Relaxed structures: Cu3SbSe4

In Cu3SbSe4, one Se atom in 16 was replaced by P, I or Bi. All runs used one cell of 32 atoms, in which the atoms and the lattice relaxed.

Cu3SbSe4 (P-43m), relaxed in PBEsol:
{"group": "P-43m", "cell": {"a": 5.616}, "sites": [["Cu", "3c", 0, 0.5, 0.5], ["Sb", "1a", 0, 0, 0], ["Se", "4e", 0.27, 0.27, 0.73]]}

Cu3SbSe4 (P-43m), relaxed in HSE06:
{"group": "P-43m", "cell": {"a": 5.677}, "sites": [["Cu", "3c", 0, 0.5, 0.5], ["Sb", "1a", 0, 0, 0], ["Se", "4e", 0.2605, 0.2605, 0.7395]]}

P substituting for Se in Cu3SbSe4 (P-43m), 1 in 16, relaxed in r2SCAN:
{"group": "R3m", "cell": {"a": 15.927, "c": 9.773}, "sites": [["Cu", "9b", 0.0821, 0.1642, 0.6668], ["Cu", "9b", 0.1575, 0.0788, 0.3248], ["Cu", "18c", 0.0007, 0.2497, 0.9999], ["P", "3a", 0, 0, 0.2742], ["Sb", "3a", 0, 0, 0.0201], ["Sb", "9b", 0.1668, 0.3335, 0.3347], ["Se", "9b", 0.0011, 0.5005, 0.269], ["Se", "9b", 0.0871, 0.1742, 0.9118], ["Se", "9b", 0.1563, 0.0782, 0.5729], ["Se", "18c", 0.0894, 0.4114, 0.9111]]}

P substituting for Se in Cu3SbSe4 (P-43m), 1 in 16, relaxed in PBEsol:
{"group": "R3m", "cell": {"a": 15.803, "c": 9.71}, "sites": [["Cu", "9b", 0.0821, 0.1642, 0.6665], ["Cu", "9b", 0.1589, 0.0794, 0.325], ["Cu", "18c", 0.0011, 0.2498, 0.9993], ["P", "3a", 0, 0, 0.2784], ["Sb", "3a", 0, 0, 0.0219], ["Sb", "9b", 0.1667, 0.3335, 0.3356], ["Se", "9b", 0.001, 0.5005, 0.2731], ["Se", "9b", 0.0877, 0.1754, 0.9106], ["Se", "9b", 0.1546, 0.0773, 0.5717], ["Se", "18c", 0.0903, 0.4106, 0.9093]]}

P substituting for Se in Cu3SbSe4 (P-43m), 1 in 16, relaxed in HSE06:
{"group": "R3m", "cell": {"a": 15.987, "c": 9.795}, "sites": [["Cu", "9b", 0.0819, 0.1637, 0.6674], ["Cu", "9b", 0.1578, 0.0789, 0.3244], ["Cu", "18c", 0.0005, 0.2493, 0.0001], ["P", "3a", 0, 0, 0.2706], ["Sb", "3a", 0, 0, 0.0194], ["Sb", "9b", 0.1668, 0.3336, 0.3338], ["Se", "9b", 0.0014, 0.5007, 0.2612], ["Se", "9b", 0.0854, 0.1709, 0.9139], ["Se", "9b", 0.1604, 0.0802, 0.5748], ["Se", "18c", 0.0873, 0.4135, 0.9138]]}

I substituting for Se in Cu3SbSe4 (P-43m), 1 in 16, relaxed in r2SCAN:
{"group": "R3m", "cell": {"a": 16.026, "c": 9.996}, "sites": [["Cu", "9b", 0.0832, 0.1665, 0.6619], ["Cu", "9b", 0.1895, 0.0948, 0.3441], ["Cu", "18c", 0.0002, 0.248, 0.9966], ["I", "3a", 0, 0, 0.3053], ["Sb", "3a", 0, 0, 0.9907], ["Sb", "9b", 0.003, 0.5015, 0.0056], ["Se", "9b", 0, 0.5, 0.2685], ["Se", "9b", 0.0888, 0.1776, 0.9014], ["Se", "9b", 0.1616, 0.0808, 0.5817], ["Se", "18c", 0.0858, 0.4094, 0.9058]]}

I substituting for Se in Cu3SbSe4 (P-43m), 1 in 16, relaxed in PBEsol:
{"group": "R3m", "cell": {"a": 15.919, "c": 9.88}, "sites": [["Cu", "9b", 0.0832, 0.1665, 0.662], ["Cu", "9b", 0.1874, 0.0937, 0.3437], ["Cu", "18c", 0.0002, 0.2486, 0.9971], ["I", "3a", 0, 0, 0.2975], ["Sb", "3a", 0, 0, 0.9875], ["Sb", "9b", 0.0027, 0.5014, 0.0056], ["Se", "9b", 0.0901, 0.1802, 0.9021], ["Se", "9b", 0.1589, 0.0794, 0.5809], ["Se", "9b", 0.1668, 0.3335, 0.6058], ["Se", "18c", 0.0867, 0.4083, 0.9053]]}

I substituting for Se in Cu3SbSe4 (P-43m), 1 in 16, relaxed in HSE06:
{"group": "R3m", "cell": {"a": 16.105, "c": 10.018}, "sites": [["Cu", "9b", 0.0832, 0.1664, 0.6614], ["Cu", "9b", 0.1887, 0.0943, 0.3439], ["Cu", "18c", 0.0009, 0.2482, 0.9962], ["I", "3a", 0, 0, 0.3073], ["Sb", "3a", 0, 0, 0.9906], ["Sb", "9b", 0.0024, 0.5012, 0.005], ["Se", "9b", 0.0007, 0.5003, 0.2615], ["Se", "9b", 0.0872, 0.1744, 0.9024], ["Se", "9b", 0.1645, 0.0823, 0.5833], ["Se", "18c", 0.0843, 0.4121, 0.9087]]}

Bi substituting for Se in Cu3SbSe4 (P-43m), 1 in 16, relaxed in r2SCAN:
{"group": "R3m", "cell": {"a": 15.991, "c": 9.991}, "sites": [["Bi", "3a", 0, 0, 0.2969], ["Cu", "9b", 0.0825, 0.165, 0.6633], ["Cu", "9b", 0.1877, 0.0939, 0.3401], ["Cu", "18c", 0.0013, 0.249, 0.9961], ["Sb", "3a", 0, 0, 0.0033], ["Sb", "9b", 0.0009, 0.5005, 0.009], ["Se", "9b", 0.0006, 0.5003, 0.2741], ["Se", "9b", 0.087, 0.1739, 0.9045], ["Se", "9b", 0.159, 0.0795, 0.5751], ["Se", "18c", 0.0857, 0.4096, 0.9042]]}

Bi substituting for Se in Cu3SbSe4 (P-43m), 1 in 16, relaxed in PBEsol:
{"group": "R3m", "cell": {"a": 15.864, "c": 9.91}, "sites": [["Bi", "3a", 0, 0, 0.3031], ["Cu", "9b", 0.0825, 0.1649, 0.6628], ["Cu", "9b", 0.1897, 0.0948, 0.3402], ["Cu", "18c", 0.002, 0.2494, 0.995], ["Sb", "3a", 0, 0, 0.0056], ["Sb", "9b", 0.0002, 0.5001, 0.0106], ["Se", "9b", 0.0005, 0.5003, 0.2787], ["Se", "9b", 0.0876, 0.1752, 0.9031], ["Se", "9b", 0.1566, 0.0783, 0.5735], ["Se", "18c", 0.086, 0.4094, 0.9025]]}

Bi substituting for Se in Cu3SbSe4 (P-43m), 1 in 16, relaxed in HSE06:
{"group": "R3m", "cell": {"a": 16.068, "c": 9.994}, "sites": [["Bi", "3a", 0, 0, 0.2961], ["Cu", "9b", 0.0821, 0.1641, 0.6642], ["Cu", "9b", 0.188, 0.094, 0.3407], ["Cu", "18c", 0.001, 0.2487, 0.9962], ["Sb", "3a", 0, 0, 0.0041], ["Sb", "9b", 0.001, 0.5005, 0.0064], ["Se", "9b", 0.0015, 0.5007, 0.2643], ["Se", "9b", 0.0856, 0.1713, 0.9067], ["Se", "9b", 0.1626, 0.0813, 0.5771], ["Se", "18c", 0.0842, 0.4118, 0.9073]]}
